Relaxed point defects in Cd2ZnS3 (Cmc21)

Each is one defect in a periodic cell, named by the atoms that it adds and removes. Nearby atoms may have rearranged, and its site needn't be the most stable one. Unless it was free, the lattice is the bulk crystal's, which may come from another functional.

Cd in place of one S atom (Cd17S23Zn8, charge -3, atomic moments summing to 0.5 μB), loosely relaxed in r2SCAN+rVV10:
48
Lattice="0 -6.9768 6.5414 0 -6.9768 -6.5414 12.0721 0 0" pbc="T T T"
S 11.87 -7.896 -4.439
S 7.894 -8.185 -4.025
S 4.098 -8.187 -3.911
S 1.675 -4.867 -3.743
Cd 10.115 -9.398 -3.479
Cd 7.879 -5.743 -3.26
Zn 6.005 -9.311 -3.243
Zn 11.286 -5.905 -3.23
Cd 3.984 -5.765 -3.091
Cd 1.76 -8.731 -2.786
Cd 0.955 -6.368 -1.393
S 6.079 -2.511 -0.953
S 7.851 -12.761 -0.857
S 6.075 -9.423 -0.908
S 10.285 -9.201 -0.904
S 10.134 -2.378 -0.848
S 1.934 -2.093 -0.759
S 4.219 -12.818 -0.708
S 8.094 -5.67 -0.745
S 4.195 -5.66 -0.568
Cd 10.777 -4.966 -0.643
Cd 10.036 -11.626 -0.304
S 2.141 -9.723 -0.308
Zn 11.968 -1.154 -0.173
Cd 8.118 -8.111 -0.116
Zn 6.022 -11.568 -0.003
Zn 0.26 -8.391 -0.007
Cd 4.059 -8.102 0.05
Zn 6.166 -4.657 -0.002
Cd 8.059 -1.211 -0.032
Cd 4.135 -1.261 0.1
Cd 1.973 -12.132 0.286
Cd 1.644 -4.464 0.329
S 9.837 -11.499 2.191
S 10.223 -4.787 2.199
S 5.892 -11.423 2.337
S 0.047 -7.954 2.293
S 6.031 -4.453 2.347
S 7.874 -8.157 2.433
S 4.106 -8.112 2.617
S 1.875 -4.331 2.862
Cd 8.081 -5.724 3.132
Cd 1.96 -9.373 3.249
Cd 10.089 -9.17 3.191
Zn 0.05 -5.746 3.156
Zn 6.005 -9.274 3.261
Cd 3.97 -5.656 3.297
S 12.022 -5.982 5.491

Zn in place of one S atom (Cd16S23Zn9, charge +4), relaxed in r2SCAN+rVV10:
48
Lattice="0 -6.9768 6.5414 0 -6.9768 -6.5414 12.0721 0 0" pbc="T T T"
S 12.056 -8.042 -4.335
S 10.198 -4.661 -4.205
S 4.037 -8.343 -4.072
S 7.872 -8.188 -4.107
Cd 10.016 -9.312 -3.389
Cd 8.051 -5.759 -3.447
Zn 6.073 -9.351 -3.314
Zn 11.542 -6.149 -3.274
Cd 4.513 -6.036 -3.277
Cd 1.791 -9.214 -3.111
S 12.004 -5.994 -1.052
S 5.967 -9.406 -1.023
S 5.996 -2.48 -0.982
S 7.859 -12.696 -0.859
S 10.169 -9.247 -0.87
S 7.914 -5.837 -0.911
Zn 1.789 -4.803 -0.879
Cd 1.875 -11.652 -0.757
S 3.939 -5.673 -0.831
S 10.111 -2.28 -0.821
S 1.886 -2.495 -0.744
S 4.129 -12.662 -0.623
S 1.873 -9.198 -0.616
Cd 10.07 -11.672 -0.201
Zn 6.074 -11.493 -0.079
Cd 8.003 -8.235 -0.091
Zn 11.99 -8.144 -0.056
Cd 10.007 -4.662 -0.097
Zn 6.227 -4.592 -0.14
Zn 12 -1.236 -0.099
Cd 4.095 -1.092 -0.104
Cd 7.985 -1.133 -0.082
Cd 4.064 -8.136 -0.014
Cd 3.634 -3.806 1.132
S 6.04 -11.437 2.246
S 11.971 -8.026 2.245
S 5.964 -4.501 2.207
S 7.871 -8.237 2.423
S 10.114 -4.727 2.405
S 4.169 -8.245 2.501
S 1.923 -4.753 2.711
Zn 11.913 -5.91 3.13
Cd 10.003 -9.282 3.227
Cd 8.023 -5.876 3.187
Zn 6.06 -9.364 3.257
Cd 1.938 -8.786 3.344
Cd 4.208 -5.931 3.428
S 11.991 -6.113 5.465

Zn in place of one S atom (Cd16S23Zn9, charge -2), relaxed in r2SCAN+rVV10:
48
Lattice="0 -6.9768 6.5414 0 -6.9768 -6.5414 12.0721 0 0" pbc="T T T"
S 12.01 -8.112 -4.476
S 1.919 -4.664 -4.313
S 6.049 -4.503 -4.196
S 7.909 -8.203 -4.026
S 4.144 -8.129 -3.975
S 10.222 -4.808 -4.048
Zn 0.115 -6.003 -3.49
Zn 6.015 -9.334 -3.273
Cd 10.113 -9.268 -3.293
Cd 1.898 -9.064 -3.204
Cd 8.035 -5.788 -3.227
Cd 3.967 -5.676 -3.208
Zn 0.626 -6.256 -1.254
S 6.056 -2.44 -0.951
S 12.059 -12.969 -0.913
S 5.937 -9.426 -0.936
S 4.148 -12.62 -0.761
S 9.968 -9.414 -0.759
S 2.046 -2.151 -0.818
S 7.842 -12.86 -0.737
S 1.625 -8.834 -0.691
S 8.045 -5.664 -0.711
S 4.172 -5.608 -0.694
S 10.245 -2.592 -0.731
Cd 1.931 -11.391 -0.288
Zn 0.005 -1.259 -0.235
Cd 7.916 -8.087 -0.055
Cd 3.963 -8.031 -0.055
Zn 6.115 -4.604 -0.05
Cd 10.019 -11.804 -0.013
Zn 6.045 -11.562 0.012
Cd 8.16 -1.356 -0.031
Cd 4.134 -1.067 0.025
Zn 11.419 -7.843 0.13
Cd 10.65 -5.287 0.073
Cd 1.715 -4.541 0.195
S 6.072 -4.476 2.312
S 12.035 -8.001 2.426
S 4.171 -8.191 2.491
S 7.958 -8.234 2.507
S 10.171 -4.722 2.576
S 1.917 -4.586 2.829
Cd 1.981 -9.327 3.21
Cd 4.099 -5.773 3.239
Cd 10.106 -9.387 3.309
Zn 6.054 -9.337 3.254
Cd 8.02 -5.809 3.264
Zn 12.06 -5.839 3.317

Zn in place of one S atom (Cd16S23Zn9, charge -4), relaxed in r2SCAN+rVV10:
48
Lattice="0 -6.9768 6.5414 0 -6.9768 -6.5414 12.0721 0 0" pbc="T T T"
S 11.83 -7.898 -4.42
S 7.879 -8.186 -4.021
S 4.089 -8.189 -3.903
S 1.673 -4.892 -3.733
Cd 10.086 -9.429 -3.463
Zn 5.995 -9.312 -3.237
Zn 11.357 -5.896 -3.164
Cd 7.886 -5.744 -3.249
Cd 3.965 -5.77 -3.066
Cd 1.715 -8.602 -2.763
Zn 0.895 -6.317 -1.419
S 6.077 -9.422 -0.901
S 10.261 -9.233 -0.897
S 6.07 -2.507 -0.944
S 7.856 -12.774 -0.832
S 10.152 -2.416 -0.827
S 1.943 -2.09 -0.756
S 4.229 -12.79 -0.742
S 8.107 -5.662 -0.736
S 4.231 -5.69 -0.55
Cd 10.865 -5.048 -0.583
S 2.081 -9.679 -0.369
Cd 10.054 -11.648 -0.276
Zn 11.977 -1.164 -0.162
Zn 0.228 -8.195 -0.111
Cd 8.126 -8.104 -0.111
Zn 6.031 -11.566 0.003
Cd 4.032 -8.137 0.048
Zn 6.181 -4.654 0.015
Cd 8.081 -1.231 -0.032
Cd 4.126 -1.222 0.105
Cd 1.699 -4.557 0.2
Cd 1.982 -12.088 0.284
S 9.87 -11.529 2.227
S 10.222 -4.81 2.194
S 5.886 -11.434 2.347
S 0.038 -7.941 2.262
S 7.883 -8.177 2.447
S 6.039 -4.459 2.363
S 4.094 -8.128 2.618
S 1.859 -4.311 2.772
Zn 0.071 -5.749 3.148
Cd 1.913 -9.381 3.247
Cd 10.12 -9.185 3.208
Cd 8.088 -5.742 3.155
Zn 6 -9.278 3.266
Cd 3.93 -5.649 3.257
S 12.035 -5.994 5.484

Zn in place of one S atom (Cd16S23Zn9, charge +3, atomic moments summing to 0.6 μB), relaxed in r2SCAN+rVV10:
48
Lattice="0 -6.9768 6.5414 0 -6.9768 -6.5414 12.0721 0 0" pbc="T T T"
S 0 -8.058 -4.323
S 10.226 -4.673 -4.15
S 4.041 -8.336 -4.082
S 7.872 -8.181 -4.098
Zn 6.057 -9.378 -3.36
Cd 10.015 -9.309 -3.394
Cd 8.062 -5.758 -3.418
Cd 4.602 -6.05 -3.307
Zn 11.589 -6.167 -3.237
Cd 1.828 -9.212 -3.087
S 5.974 -9.456 -1.058
S 0.01 -5.945 -1.028
S 6.025 -2.474 -1.019
S 7.892 -12.709 -0.851
S 10.159 -9.209 -0.877
S 7.877 -5.813 -0.89
S 3.97 -5.674 -0.896
S 1.799 -2.394 -0.93
Cd 1.904 -11.701 -0.787
Zn 1.862 -4.691 -0.82
S 10.087 -2.305 -0.786
S 4.148 -12.757 -0.606
S 1.862 -9.222 -0.579
Zn 6.093 -4.605 -0.167
Cd 10.043 -11.614 -0.142
Zn 6.07 -11.545 -0.098
Cd 7.97 -8.219 -0.107
Cd 4.075 -8.118 -0.113
Zn 11.993 -8.105 -0.072
Cd 10.007 -4.703 -0.093
Cd 4.02 -1.231 -0.134
Zn 11.978 -1.232 -0.108
Cd 7.966 -1.142 -0.072
Cd 3.538 -3.835 1.237
S 6.104 -11.407 2.213
S 11.894 -7.981 2.222
S 6.024 -4.538 2.207
S 4.198 -8.23 2.417
S 7.895 -8.217 2.411
S 10.128 -4.715 2.411
S 1.891 -4.816 2.936
Zn 6.073 -9.342 3.231
Cd 1.931 -8.709 3.195
Cd 8.032 -5.851 3.188
Zn 11.882 -5.911 3.218
Cd 9.996 -9.286 3.264
Cd 4.268 -5.949 3.433
S 11.924 -6.087 5.553

Zn in place of one S atom (Cd16S23Zn9, charge -1, atomic moments summing to 0.5 μB), relaxed in r2SCAN+rVV10:
48
Lattice="0 -6.9768 6.5414 0 -6.9768 -6.5414 12.0721 0 0" pbc="T T T"
S 12.031 -8 -4.371
S 1.978 -4.618 -4.305
S 4.132 -8.164 -4.004
S 7.907 -8.213 -4.017
S 10.222 -4.768 -4.038
Zn 0.162 -5.831 -3.493
Zn 6.012 -9.343 -3.283
Cd 1.908 -9.166 -3.274
Cd 10.119 -9.241 -3.288
Cd 8.036 -5.797 -3.259
Cd 4.025 -5.715 -3.279
Zn 0.568 -6.334 -1.235
S 5.925 -9.452 -0.951
S 6.043 -2.429 -0.961
S 12.068 -12.955 -0.911
S 4.099 -12.626 -0.78
S 1.599 -8.815 -0.751
S 4.251 -5.671 -0.753
S 1.974 -2.208 -0.771
S 7.873 -12.836 -0.726
S 10.016 -9.327 -0.74
S 8.013 -5.703 -0.733
S 10.248 -2.608 -0.649
Cd 1.909 -11.37 -0.275
Cd 3.95 -8.086 -0.062
Zn 12.044 -1.231 -0.134
Cd 10.037 -11.731 -0.019
Zn 6.029 -11.587 -0.011
Cd 7.885 -8.129 -0.037
Cd 1.978 -4.627 0.032
Zn 6.136 -4.563 -0.035
Cd 8.14 -1.341 -0.018
Cd 4.096 -1.086 -0.003
Cd 10.5 -5.321 0.057
Zn 11.45 -7.84 0.306
S 6.068 -11.47 2.32
S 6.067 -4.485 2.307
S 4.163 -8.185 2.48
S 7.955 -8.221 2.522
S 12.018 -8.027 2.529
S 1.884 -4.651 2.634
S 10.176 -4.692 2.572
Cd 2.009 -9.301 3.249
Zn 6.048 -9.331 3.243
Cd 4.082 -5.767 3.225
Cd 8.026 -5.795 3.275
Zn 12.038 -5.833 3.318
Cd 10.054 -9.387 3.395

Zn in place of one S atom (Cd16S23Zn9, charge -3, atomic moments summing to 0.5 μB), loosely relaxed in r2SCAN+rVV10:
48
Lattice="0 -6.9768 6.5414 0 -6.9768 -6.5414 12.0721 0 0" pbc="T T T"
S 11.844 -7.914 -4.445
S 7.881 -8.191 -4.027
S 4.073 -8.186 -3.906
S 1.683 -4.885 -3.709
Cd 10.095 -9.412 -3.453
Cd 7.893 -5.749 -3.256
Zn 5.987 -9.316 -3.25
Zn 11.34 -5.918 -3.213
Cd 3.995 -5.766 -3.085
Cd 1.712 -8.609 -2.779
Zn 0.855 -6.319 -1.454
S 6.086 -9.43 -0.912
S 10.304 -9.183 -0.888
S 6.066 -2.507 -0.936
S 10.142 -2.393 -0.857
S 7.871 -12.759 -0.841
S 4.202 -12.806 -0.701
S 8.101 -5.665 -0.741
S 1.925 -2.176 -0.744
S 4.201 -5.686 -0.567
Cd 10.822 -4.991 -0.625
S 2.115 -9.659 -0.366
Cd 10.065 -11.612 -0.288
Zn 11.987 -1.176 -0.181
Zn 0.292 -8.217 -0.065
Cd 8.126 -8.108 -0.118
Zn 6.029 -11.576 -0.005
Zn 6.164 -4.659 0.007
Cd 8.07 -1.221 -0.036
Cd 4.075 -8.125 0.063
Cd 4.096 -1.258 0.094
Cd 1.967 -12.057 0.302
Cd 1.664 -4.635 0.261
S 9.872 -11.522 2.216
S 10.218 -4.795 2.221
S 5.902 -11.43 2.341
S 0.054 -7.941 2.28
S 7.874 -8.169 2.437
S 6.022 -4.468 2.359
S 4.1 -8.122 2.628
S 1.865 -4.322 2.795
Cd 8.076 -5.736 3.145
Cd 10.103 -9.172 3.179
Zn 0.065 -5.742 3.167
Cd 1.941 -9.373 3.256
Zn 6.004 -9.281 3.274
Cd 3.934 -5.653 3.298
S 12.046 -5.989 5.503

One interstitial Cd atom (Cd33S48Zn16, charge +2), relaxed in r2SCAN+rVV10:
97
Lattice="12.0721 6.9768 0 -12.0721 6.9768 0 0 6.9768 13.0828" pbc="T T T"
Cd -1.972 2.316 0.029
Cd 1.978 2.313 0.033
Cd -7.967 5.804 0.005
Cd -4.063 5.808 0.007
Cd 4.068 5.808 0.004
Cd 7.973 5.805 0.007
Zn 0.003 5.87 0.018
Cd 1.973 9.285 0
Zn 0.003 12.873 0.039
S -6.002 9.473 2.3
S 6.013 9.47 2.3
S 0.005 5.986 2.355
S 0.003 12.976 2.359
S -4.13 5.752 2.549
S 4.136 5.753 2.547
S -1.889 9.253 2.522
S 1.9 9.254 2.525
S -4.154 12.705 2.534
S 4.163 12.702 2.532
S -10.17 9.23 2.58
S 10.181 9.236 2.576
Zn 0.006 8.139 3.217
Cd -7.954 8.157 3.171
Cd 7.97 8.159 3.171
Cd -1.958 4.687 3.256
Cd 1.967 4.681 3.252
Cd -4.057 8.181 3.264
Cd 4.069 8.181 3.266
Zn -6.047 11.587 3.253
Zn 6.054 11.583 3.254
Cd -1.964 11.671 3.262
Cd 1.971 11.674 3.264
Zn 0.002 15.09 3.286
S 0.003 8.133 5.559
S -6.085 11.458 5.583
S 6.084 11.45 5.585
S -7.745 8.107 5.72
S 7.749 8.106 5.717
S -0.003 15.034 5.655
S 1.839 4.685 5.85
S -4.087 8.215 5.803
S 4.087 8.212 5.803
S -1.881 11.763 5.8
S 1.883 11.765 5.802
S -1.837 4.687 5.852
Zn 0.001 6.095 6.449
Cd -9.853 9.105 6.359
Cd 9.849 9.111 6.368
Zn 5.965 9.345 6.532
Zn -5.965 9.354 6.529
Cd -4.104 12.694 6.532
Cd 4.109 12.691 6.54
Cd -8.019 12.771 6.542
Cd 8.017 12.771 6.541
Cd -1.974 9.361 6.565
Cd 1.978 9.363 6.565
Zn 0 12.867 6.569
Cd 0.004 17.53 7.663
S -6.03 9.498 8.849
S 0.003 5.968 8.877
S 6.032 9.495 8.85
S 0 12.946 8.889
S -1.866 16.264 9.013
S 1.87 16.261 9.01
S -1.888 9.238 9.09
S 1.891 9.239 9.089
S -4.108 12.731 9.06
S 4.111 12.729 9.067
S -7.883 12.77 9.068
S 7.885 12.77 9.068
Cd -4.081 8.213 9.836
Cd 4.083 8.212 9.838
Zn -6.004 11.618 9.808
Zn 6.009 11.614 9.81
Cd -4.128 15.139 9.794
Cd 4.131 15.139 9.795
Zn 0.002 8.175 9.865
Cd -9.987 11.745 9.927
Cd -1.956 11.655 9.852
Cd 1.955 11.655 9.854
Cd 9.991 11.75 9.926
Zn 0.002 15.024 9.855
S -6.018 11.497 12.124
S 6.025 11.496 12.126
S 0.004 14.976 12.149
S 0.003 8.008 12.171
S -4.132 15.206 12.31
S 4.139 15.208 12.313
S -1.882 11.713 12.379
S 1.888 11.71 12.381
S -7.919 15.208 12.363
S 7.926 15.208 12.363
S -1.888 18.706 12.402
S 1.894 18.704 12.403
Zn -6.017 16.347 13.059
Cd -1.967 16.262 13.079
Zn 6.025 16.349 13.059

One Zn vacancy (Cd32S48Zn15, charge -2), relaxed in r2SCAN+rVV10:
95
Lattice="12.0721 6.9768 0 -12.0721 6.9768 0 0 6.9768 13.0828" pbc="T T T"
Cd -8.014 5.792 0.01
Cd 8.015 5.792 0.011
Zn 0.001 12.825 0.047
Cd -1.938 2.273 0.104
Cd 1.938 2.274 0.104
S 0.001 5.945 2.318
S -6.038 9.442 2.31
S 6.039 9.442 2.31
S 0.001 13.048 2.297
S -4.139 5.733 2.533
S 4.14 5.734 2.533
S -1.888 9.246 2.532
S 1.889 9.245 2.532
S -4.141 12.721 2.539
S 4.142 12.722 2.539
S -10.273 9.165 2.568
S 10.274 9.165 2.567
Cd -1.963 4.561 3.209
Cd 1.965 4.562 3.209
Zn 0 8.076 3.227
Cd -8.093 8.217 3.213
Cd -4.065 8.164 3.249
Cd 4.066 8.165 3.249
Cd 8.094 8.217 3.213
Zn -6.028 11.576 3.238
Zn 6.029 11.576 3.238
Cd -1.872 11.729 3.204
Cd 1.874 11.727 3.204
S 0 14.921 5.495
S 0 7.973 5.567
S -6.028 11.468 5.58
S 6.028 11.468 5.58
S -1.887 4.699 5.776
S 1.888 4.699 5.775
S -7.928 8.222 5.779
S -4.148 8.201 5.792
S 4.149 8.201 5.793
S 7.928 8.222 5.779
S -1.871 11.695 5.773
S 1.872 11.694 5.773
Zn 0 5.836 6.494
Zn -6.045 9.336 6.515
Cd -1.962 9.283 6.495
Cd 1.962 9.283 6.495
Zn 6.046 9.336 6.515
Cd -8.018 12.74 6.501
Cd 8.018 12.74 6.5
Cd -4.043 12.772 6.482
Cd 4.044 12.772 6.482
Zn 0 12.91 6.521
Cd -1.88 16.185 6.463
Cd 1.88 16.185 6.462
S 0.001 5.96 8.834
S -6.034 9.445 8.856
S 6.035 9.445 8.856
S 0 12.928 8.876
S -1.886 9.218 9.038
S 1.887 9.218 9.038
S -7.92 12.712 9.048
S -4.146 12.706 9.04
S 4.146 12.706 9.04
S 7.92 12.711 9.048
S -1.884 16.195 9.037
S 1.885 16.194 9.037
Zn 0 8.083 9.803
Cd -4.058 8.158 9.801
Cd 4.058 8.159 9.801
Cd -10.107 11.639 9.775
Zn -6.033 11.577 9.793
Cd -1.968 11.636 9.801
Cd 1.969 11.636 9.801
Zn 6.033 11.577 9.794
Cd 10.108 11.64 9.775
Cd -4.055 15.132 9.785
Zn 0 15.064 9.794
Cd 4.056 15.133 9.785
S 0 7.976 12.106
S -6.04 11.477 12.127
S 6.04 11.477 12.127
S 0 14.961 12.135
S -1.886 11.673 12.334
S 1.887 11.673 12.333
S -7.94 15.193 12.332
S -4.146 15.177 12.328
S 4.147 15.177 12.328
S 7.941 15.193 12.332
S -1.893 18.673 12.308
S 1.894 18.673 12.307
Cd -4.055 12.747 13.081
Cd 4.056 12.748 13.081
Zn 0.001 12.823 13.074
Zn -6.043 16.315 13.064
Cd -1.968 16.261 13.079
Cd 1.968 16.261 13.079
Zn 6.044 16.316 13.064
